Relaxed structures from a DFT study of HCOOH adsorbed on Co(0001)

They can include metastable forms and reference structures, such as a clean host or a free molecule. Learned potentials proposed many of the starting structures, and made any amorphous part.

A slab (CCo64H2O2, net moment 103.4 μB), relaxed in rev-vdW-DF2 with the first 32 atoms held:
69
Lattice="9.913 0 0 -4.9565 8.5849 0 0 0 25" pbc="T T F"
Co 0 1.431 6
Co 2.478 1.431 6
Co 4.957 1.431 6
Co 7.435 1.431 6
Co -1.239 3.577 6
Co 1.239 3.577 6
Co 3.717 3.577 6
Co 6.196 3.577 6
Co -2.478 5.723 6
Co 0 5.723 6
Co 2.478 5.723 6
Co 4.957 5.723 6
Co -3.717 7.87 6
Co -1.239 7.87 6
Co 1.239 7.87 6
Co 3.717 7.87 6
Co 1.239 0.715 8.001
Co 3.717 0.715 8.001
Co 6.196 0.715 8.001
Co 8.674 0.715 8.001
Co 0 2.862 8.001
Co 2.478 2.862 8.001
Co 4.957 2.862 8.001
Co 7.435 2.862 8.001
Co -1.239 5.008 8.001
Co 1.239 5.008 8.001
Co 3.717 5.008 8.001
Co 6.196 5.008 8.001
Co -2.478 7.154 8.001
Co 0 7.154 8.001
Co 2.478 7.154 8.001
Co 4.957 7.154 8.001
Co 0.02 1.421 10.047
Co 4.949 1.416 10.048
Co 7.445 1.427 10.034
Co -1.234 3.571 10.031
Co 1.254 3.567 10.039
Co 3.714 3.568 10.043
Co 6.202 3.571 10.03
Co -2.472 5.717 10.03
Co 0.004 5.717 10.028
Co 2.486 5.721 10.029
Co 4.966 5.721 10.033
Co -3.709 7.878 10.046
Co -1.231 7.881 10.045
Co 1.249 7.865 10.031
Co 3.725 7.866 10.034
Co 2.497 1.432 10.078
Co 6.216 0.709 11.966
Co 8.673 0.711 11.974
Co -0.031 2.875 11.957
Co 2.462 2.907 12.035
Co 4.981 2.868 11.953
Co 7.433 2.856 11.976
Co -1.235 4.998 11.972
Co 1.239 5.021 11.959
Co 3.728 5.018 11.964
Co 6.194 4.998 11.976
Co -2.474 7.102 11.953
Co 0.019 7.133 11.959
Co 4.955 7.143 11.97
Co 2.49 7.15 11.975
Co 1.228 0.705 12.053
Co 3.746 0.671 12.082
C 2.374 1.163 13.703
H 1.327 0.656 13.859
O 3.437 0.52 14.038
O 2.271 2.506 14.172
H 3.128 2.71 14.608

A slab (CCo64H2O2, net moment 103.8 μB), relaxed in rev-vdW-DF2 with the first 32 atoms held:
69
Lattice="9.913 0 0 -4.9565 8.5849 0 0 0 25" pbc="T T F"
Co 0 1.431 6
Co 2.478 1.431 6
Co 4.957 1.431 6
Co 7.435 1.431 6
Co -1.239 3.577 6
Co 1.239 3.577 6
Co 3.717 3.577 6
Co 6.196 3.577 6
Co -2.478 5.723 6
Co 0 5.723 6
Co 2.478 5.723 6
Co 4.957 5.723 6
Co -3.717 7.87 6
Co -1.239 7.87 6
Co 1.239 7.87 6
Co 3.717 7.87 6
Co 1.239 0.715 8.001
Co 3.717 0.715 8.001
Co 6.196 0.715 8.001
Co 8.674 0.715 8.001
Co 0 2.862 8.001
Co 2.478 2.862 8.001
Co 4.957 2.862 8.001
Co 7.435 2.862 8.001
Co -1.239 5.008 8.001
Co 1.239 5.008 8.001
Co 3.717 5.008 8.001
Co 6.196 5.008 8.001
Co -2.478 7.154 8.001
Co 0 7.154 8.001
Co 2.478 7.154 8.001
Co 4.957 7.154 8.001
Co 0.008 1.422 10.037
Co 2.486 1.427 10.036
Co 4.966 1.423 10.037
Co 7.444 1.425 10.042
Co -1.232 3.57 10.035
Co 1.248 3.571 10.039
Co 3.726 3.571 10.039
Co 6.207 3.567 10.031
Co 0.011 5.715 10.035
Co 2.487 5.717 10.04
Co 4.963 5.717 10.03
Co 1.247 7.865 10.037
Co 3.726 7.868 10.032
Co -2.468 5.736 10.057
Co -3.691 7.855 10.059
Co -1.248 7.853 10.066
Co 1.235 0.726 11.969
Co 3.733 0.73 11.967
Co 6.205 0.714 11.98
Co 8.681 0.709 11.983
Co 0.006 2.857 11.98
Co 2.486 2.863 11.981
Co 4.965 2.861 11.982
Co 7.439 2.859 11.981
Co -1.224 4.986 11.966
Co 1.252 5.001 11.982
Co 3.727 5.005 11.987
Co 6.19 4.988 11.957
Co 0.029 7.148 11.968
Co 2.489 7.15 11.982
Co 4.942 7.148 11.959
Co -2.484 7.143 12.126
H 5.556 6.059 14.025
O -2.272 7.25 14.159
O 5.806 6.193 15.004
C -2.97 6.841 15.092
H -2.661 7.006 16.137

A slab (CCo64H2O2, net moment 103.5 μB), relaxed in rev-vdW-DF2 with the first 32 atoms held:
69
Lattice="9.913 0 0 -4.9565 8.5849 0 0 0 25" pbc="T T F"
Co 0 1.431 6
Co 2.478 1.431 6
Co 4.957 1.431 6
Co 7.435 1.431 6
Co -1.239 3.577 6
Co 1.239 3.577 6
Co 3.717 3.577 6
Co 6.196 3.577 6
Co -2.478 5.723 6
Co 0 5.723 6
Co 2.478 5.723 6
Co 4.957 5.723 6
Co -3.717 7.87 6
Co -1.239 7.87 6
Co 1.239 7.87 6
Co 3.717 7.87 6
Co 1.239 0.715 8.001
Co 3.717 0.715 8.001
Co 6.196 0.715 8.001
Co 8.674 0.715 8.001
Co 0 2.862 8.001
Co 2.478 2.862 8.001
Co 4.957 2.862 8.001
Co 7.435 2.862 8.001
Co -1.239 5.008 8.001
Co 1.239 5.008 8.001
Co 3.717 5.008 8.001
Co 6.196 5.008 8.001
Co -2.478 7.154 8.001
Co 0 7.154 8.001
Co 2.478 7.154 8.001
Co 4.957 7.154 8.001
Co 0.011 1.422 10.028
Co 2.494 1.419 10.033
Co 4.962 1.429 10.031
Co 7.444 1.425 10.028
Co -1.229 3.571 10.028
Co 1.255 3.563 9.999
Co 6.203 3.573 10.036
Co -2.479 5.722 10.032
Co 0.007 5.732 10.043
Co -3.699 7.869 10.028
Co 3.726 7.863 10.028
Co 3.725 3.589 10.057
Co 2.482 5.711 10.066
Co 4.947 5.712 10.061
Co -1.21 7.859 10.06
Co 1.244 7.854 10.066
Co 1.253 0.724 11.975
Co 3.733 0.724 11.98
Co 6.203 0.734 11.96
Co 8.688 0.734 11.964
Co 2.476 2.844 11.961
Co 0.003 2.856 11.958
Co 4.954 2.873 11.978
Co 7.434 2.856 11.976
Co 1.169 4.948 11.994
Co -1.266 4.984 11.957
Co 6.194 5.002 11.977
Co -2.465 7.15 11.974
Co 2.544 7.215 12.003
Co 5.019 7.18 11.955
Co 3.714 5.02 12.105
Co 0.01 7.134 12.081
O 2.771 6.068 13.627
C 1.513 5.567 13.799
O 0.55 6.62 14.113
H 1.448 4.783 14.573
H 1.038 7.348 14.557

A slab (CCo64H2O2, net moment 103.9 μB), relaxed in rev-vdW-DF2 with the first 32 atoms held:
69
Lattice="9.913 0 0 -4.9565 8.5849 0 0 0 25" pbc="T T F"
Co 0 1.431 6
Co 2.478 1.431 6
Co 4.957 1.431 6
Co 7.435 1.431 6
Co -1.239 3.577 6
Co 1.239 3.577 6
Co 3.717 3.577 6
Co 6.196 3.577 6
Co -2.478 5.723 6
Co 0 5.723 6
Co 2.478 5.723 6
Co 4.957 5.723 6
Co -3.717 7.87 6
Co -1.239 7.87 6
Co 1.239 7.87 6
Co 3.717 7.87 6
Co 1.239 0.715 8.001
Co 3.717 0.715 8.001
Co 6.196 0.715 8.001
Co 8.674 0.715 8.001
Co 0 2.862 8.001
Co 2.478 2.862 8.001
Co 4.957 2.862 8.001
Co 7.435 2.862 8.001
Co -1.239 5.008 8.001
Co 1.239 5.008 8.001
Co 3.717 5.008 8.001
Co 6.196 5.008 8.001
Co -2.478 7.154 8.001
Co 0 7.154 8.001
Co 2.478 7.154 8.001
Co 4.957 7.154 8.001
Co 0.011 1.427 10.033
Co 2.49 1.424 10.037
Co 4.966 1.425 10.042
Co 7.442 1.423 10.035
Co -1.229 3.571 10.04
Co 1.249 3.572 10.04
Co 3.729 3.571 10.037
Co 6.204 3.57 10.036
Co -2.466 5.716 10.034
Co 0.01 5.718 10.04
Co 2.487 5.716 10.033
Co -1.229 7.866 10.036
Co 1.249 7.867 10.035
Co 4.967 5.734 10.059
Co -3.721 7.855 10.059
Co 3.743 7.855 10.057
Co 1.254 0.728 11.968
Co 3.726 0.713 11.982
Co 6.204 0.711 11.986
Co 8.67 0.731 11.961
Co 0.007 2.859 11.983
Co 2.485 2.858 11.983
Co 4.963 2.855 11.983
Co 7.442 2.855 11.983
Co -1.228 5.002 11.983
Co 1.245 5.003 11.983
Co 3.714 4.989 11.968
Co 6.214 4.985 11.967
Co -2.449 7.15 11.966
Co 0.009 7.151 11.983
Co 2.463 7.151 11.961
Co 4.959 7.153 12.099
O 5.064 7.093 14.2
H 3.355 8.059 14.83
C 4.295 7.527 15.05
O 4.516 7.4 16.356
H 5.364 6.919 16.473

A slab (CCo64H2O2, net moment 103.7 μB), relaxed in rev-vdW-DF2 with the first 32 atoms held:
69
Lattice="9.913 0 0 -4.9565 8.5849 0 0 0 25" pbc="T T F"
Co 0 1.431 6
Co 2.478 1.431 6
Co 4.957 1.431 6
Co 7.435 1.431 6
Co -1.239 3.577 6
Co 1.239 3.577 6
Co 3.717 3.577 6
Co 6.196 3.577 6
Co -2.478 5.723 6
Co 0 5.723 6
Co 2.478 5.723 6
Co 4.957 5.723 6
Co -3.717 7.87 6
Co -1.239 7.87 6
Co 1.239 7.87 6
Co 3.717 7.87 6
Co 1.239 0.715 8.001
Co 3.717 0.715 8.001
Co 6.196 0.715 8.001
Co 8.674 0.715 8.001
Co 0 2.862 8.001
Co 2.478 2.862 8.001
Co 4.957 2.862 8.001
Co 7.435 2.862 8.001
Co -1.239 5.008 8.001
Co 1.239 5.008 8.001
Co 3.717 5.008 8.001
Co 6.196 5.008 8.001
Co -2.478 7.154 8.001
Co 0 7.154 8.001
Co 2.478 7.154 8.001
Co 4.957 7.154 8.001
Co -0.004 1.418 10.05
Co 2.489 1.43 10.037
Co 4.969 1.425 10.038
Co -1.227 3.572 10.028
Co 1.25 3.573 10.036
Co 3.724 3.571 10.037
Co 6.2 3.572 10.031
Co -2.468 5.719 10.038
Co 0.012 5.717 10.03
Co 2.489 5.724 10.041
Co 4.964 5.713 10.027
Co -3.704 7.871 10.023
Co -1.23 7.869 10.031
Co 7.445 1.415 10.062
Co 1.25 7.866 10.062
Co 3.717 7.871 10.058
Co 5 7.127 11.938
Co 1.255 0.711 11.972
Co 3.721 0.711 11.973
Co 6.169 0.743 12.034
Co 0.01 2.869 11.973
Co 2.486 2.863 11.979
Co 4.962 2.867 11.975
Co 7.439 2.9 11.953
Co -1.231 5.003 11.974
Co 1.241 5.004 11.974
Co 3.732 5.004 11.978
Co 6.202 5.008 11.98
Co -0.028 7.132 11.961
Co 2.494 7.106 12.041
Co -2.475 7.153 11.975
Co 8.739 0.744 12.094
O 2.397 8.564 13.493
C 8.408 0.589 14.088
H 4.402 7.541 14.418
H 8.196 1.55 14.571
O 4.277 8.419 14.849
